Relaxed structures: Fd-3m Ge(110) on P4/nmm BaHfN2(001)

3 cells of Ge(110) on 4 of BaHfN2(001), with [001] along [110]; the film is strained by +3.0% and −2.8% in the plane and −0.4% along its normal. The learned potential PET-MAD placed the film on the substrate, for up to three pairs of terminations. DFT then relaxed up to 6 Å on each side of the interface, with the rest of the substrate held and the rest of the film rigid, and the same atoms of each slab alone.

The interface (Ba24Ge66H6Hf24N48), relaxed in r2SCAN+rVV10:
168
Lattice="4.1228 4.1228 0 -8.2456 8.2456 0 0 0 60.48" pbc="T T F"
Ba 0.004 2.057 6.592
Ba -4.119 6.18 6.592
Ba 0.004 6.18 6.592
Ba -4.119 10.303 6.592
N -2.068 4.116 6.941
N 2.055 4.116 6.941
N -6.191 8.239 6.941
N -2.068 8.239 6.941
Hf -2.062 4.12 8.905
Hf 2.061 4.12 8.905
Hf -6.185 8.243 8.905
Hf -2.062 8.243 8.905
N 0 4.122 9.625
N 4.123 4.122 9.625
N -2.06 6.182 9.627
N 2.063 6.182 9.627
N -4.123 8.244 9.625
N 0 8.244 9.625
N -6.183 10.305 9.627
N -2.06 10.305 9.627
Hf 0.001 2.061 10.337
Hf -4.122 6.184 10.337
Hf 0.001 6.183 10.337
Hf -4.122 10.306 10.337
N 0 2.061 12.315
N -4.123 6.184 12.315
N 0 6.184 12.315
N -4.123 10.307 12.315
Ba -2.061 4.123 12.533
Ba 2.061 4.123 12.533
Ba -6.184 8.246 12.533
Ba -2.061 8.246 12.533
Ba 0 2.061 15.065
Ba -4.123 6.184 15.065
Ba 0 6.184 15.065
Ba -4.123 10.307 15.065
N -2.061 4.123 15.282
N 2.061 4.123 15.282
N -6.184 8.246 15.282
N -2.061 8.246 15.282
Hf -2.061 4.123 17.262
Hf 2.061 4.123 17.262
Hf -6.184 8.246 17.262
Hf -2.061 8.246 17.262
N 0 0 17.977
N -2.061 2.061 17.977
N 2.061 2.061 17.977
N -4.123 4.123 17.977
N 0 4.123 17.977
N -6.184 6.184 17.977
N -2.061 6.184 17.977
N -4.123 8.246 17.977
Hf 0 2.061 18.691
Hf -4.123 6.184 18.691
Hf 0 6.184 18.691
Hf -4.123 10.307 18.691
N 0 2.061 20.671
N -4.123 6.184 20.671
N 0 6.184 20.671
N -4.123 10.307 20.671
Ba -2.061 4.123 20.889
Ba 2.061 4.123 20.889
Ba -6.184 8.246 20.889
Ba -2.061 8.246 20.889
Ba 0 2.061 23.42
Ba -4.123 6.184 23.42
Ba 0 6.184 23.42
Ba -4.123 10.307 23.42
N -2.061 4.123 23.638
N 2.061 4.123 23.638
N -6.184 8.246 23.638
N -2.061 8.246 23.638
Hf -2.057 4.127 25.628
Hf 2.061 4.123 25.631
Hf -6.189 8.241 25.628
Hf -2.061 8.246 25.631
N -2.058 2.067 26.294
N 2.057 2.06 26.291
N -4.118 4.128 26.295
N 0.002 4.129 26.309
N -2.056 6.188 26.308
N -4.126 8.243 26.289
N -2.067 10.307 26.31
N -4.125 12.363 26.31
Hf 0 2.061 27.038
Hf -4.123 6.186 27.038
Hf 0.009 6.194 27.044
Hf -4.134 10.296 27.041
N 0.008 2.079 28.99
N -4.109 6.209 28.989
N 0.007 6.199 28.999
N -4.124 10.315 28.997
Ba -2.006 4.16 29.499
Ba -6.269 8.141 29.505
Ba 2.043 4.088 29.574
Ba -2.084 8.203 29.575
Ge -0.008 0.784 32.466
Ge -0.015 3.281 32.463
Ge -5.382 6.158 32.463
Ge -2.885 6.151 32.466
Ge -2.235 3.93 33.183
Ge -6.032 8.378 33.183
Ge 3.281 3.953 34.605
Ge 0.814 4.233 34.606
Ge 0.494 6.661 34.648
Ge -1.933 6.984 34.606
Ge -2.213 9.451 34.606
Ge -4.64 9.772 34.648
Ge 0.138 0.817 36.643
Ge -0.163 3.248 36.645
Ge -2.59 3.578 36.649
Ge -2.918 6.005 36.644
Ge -5.35 6.306 36.644
Ge -5.681 8.733 36.649
Ge 3.258 3.93 38.645
Ge 0.841 4.26 38.645
Ge 0.509 6.679 38.645
Ge -1.908 7.009 38.645
Ge -2.239 9.427 38.645
Ge -4.657 9.757 38.645
Ge 0.153 0.825 40.638
Ge -0.178 3.243 40.639
Ge -2.595 3.573 40.638
Ge -2.927 5.992 40.639
Ge -5.344 6.322 40.638
Ge -5.675 8.74 40.639
Ge 3.258 3.93 42.632
Ge 0.841 4.26 42.632
Ge 0.509 6.679 42.632
Ge -1.908 7.009 42.632
Ge -2.239 9.427 42.632
Ge -4.657 9.757 42.632
Ge 0.153 0.825 44.625
Ge -0.178 3.243 44.625
Ge -2.595 3.573 44.625
Ge -2.927 5.992 44.625
Ge -5.344 6.322 44.625
Ge -5.675 8.74 44.625
Ge 3.258 3.93 46.618
Ge 0.841 4.26 46.618
Ge 0.509 6.679 46.618
Ge -1.908 7.009 46.618
Ge -2.239 9.427 46.618
Ge -4.657 9.757 46.618
Ge 0.157 0.821 48.609
Ge -0.172 3.24 48.609
Ge -2.591 3.57 48.609
Ge -2.921 5.988 48.609
Ge -5.34 6.318 48.609
Ge -5.669 8.737 48.609
Ge 3.261 3.922 50.598
Ge 0.847 4.255 50.601
Ge 0.513 6.671 50.598
Ge -1.901 7.004 50.601
Ge -2.235 9.419 50.598
Ge -4.65 9.753 50.601
Ge 0.177 0.834 52.544
Ge -0.188 3.219 52.548
Ge -2.572 3.583 52.544
Ge -2.937 5.967 52.548
Ge -5.32 6.331 52.544
Ge -5.686 8.716 52.548
H 0.422 3.831 53.823
H 3.686 4.343 53.816
H -2.326 6.579 53.823
H 0.938 7.092 53.816
H -5.075 9.328 53.823
H -1.811 9.84 53.816

The strained slab of Fd-3m Ge(110) alone (Ge66H6), relaxed in r2SCAN+rVV10:
72
Lattice="4.1228 4.1228 0 -8.2456 8.2456 0 0 0 34.56" pbc="T T F"
Ge -0.023 3.4 6.582
Ge -2.771 6.148 6.584
Ge -5.521 8.896 6.582
Ge 0.464 1.138 7.361
Ge -2.284 3.887 7.361
Ge -5.033 6.635 7.361
Ge 0.822 4.241 8.814
Ge -1.926 6.99 8.815
Ge -4.675 9.738 8.814
Ge 3.24 3.911 8.856
Ge 0.492 6.659 8.856
Ge -2.257 9.408 8.856
Ge -0.168 3.254 10.843
Ge -2.916 6.003 10.843
Ge -5.665 8.751 10.843
Ge 0.16 0.834 10.86
Ge -2.588 3.582 10.86
Ge -5.337 6.331 10.86
Ge 3.254 3.933 12.851
Ge 0.837 4.263 12.85
Ge 0.506 6.681 12.851
Ge -1.911 7.011 12.85
Ge -2.243 9.43 12.851
Ge -4.66 9.76 12.85
Ge 0.15 0.827 14.843
Ge -0.181 3.246 14.844
Ge -2.599 3.576 14.843
Ge -2.93 5.994 14.844
Ge -5.347 6.324 14.843
Ge -5.678 8.743 14.844
Ge 3.254 3.933 16.837
Ge 0.837 4.263 16.837
Ge 0.506 6.681 16.837
Ge -1.911 7.011 16.837
Ge -2.243 9.43 16.837
Ge -4.66 9.76 16.837
Ge 0.15 0.827 18.83
Ge -0.181 3.246 18.83
Ge -2.599 3.576 18.83
Ge -2.93 5.994 18.83
Ge -5.347 6.324 18.83
Ge -5.678 8.743 18.83
Ge 3.254 3.933 20.823
Ge 0.837 4.263 20.823
Ge 0.506 6.681 20.823
Ge -1.911 7.011 20.823
Ge -2.243 9.43 20.823
Ge -4.66 9.76 20.823
Ge 0.154 0.824 22.814
Ge -0.176 3.243 22.814
Ge -2.595 3.572 22.814
Ge -2.924 5.991 22.814
Ge -5.343 6.321 22.814
Ge -5.673 8.74 22.814
Ge 3.258 3.925 24.803
Ge 0.844 4.258 24.806
Ge 0.51 6.673 24.803
Ge -1.904 7.007 24.806
Ge -2.239 9.422 24.803
Ge -4.653 9.755 24.806
Ge 0.173 0.837 26.749
Ge -2.575 3.586 26.749
Ge -5.324 6.334 26.749
Ge -0.192 3.221 26.753
Ge -2.94 5.97 26.753
Ge -5.689 8.718 26.753
H 0.419 3.833 28.028
H 3.683 4.346 28.021
H -2.33 6.582 28.028
H 0.934 7.094 28.021
H -5.078 9.331 28.028
H -1.814 9.843 28.021
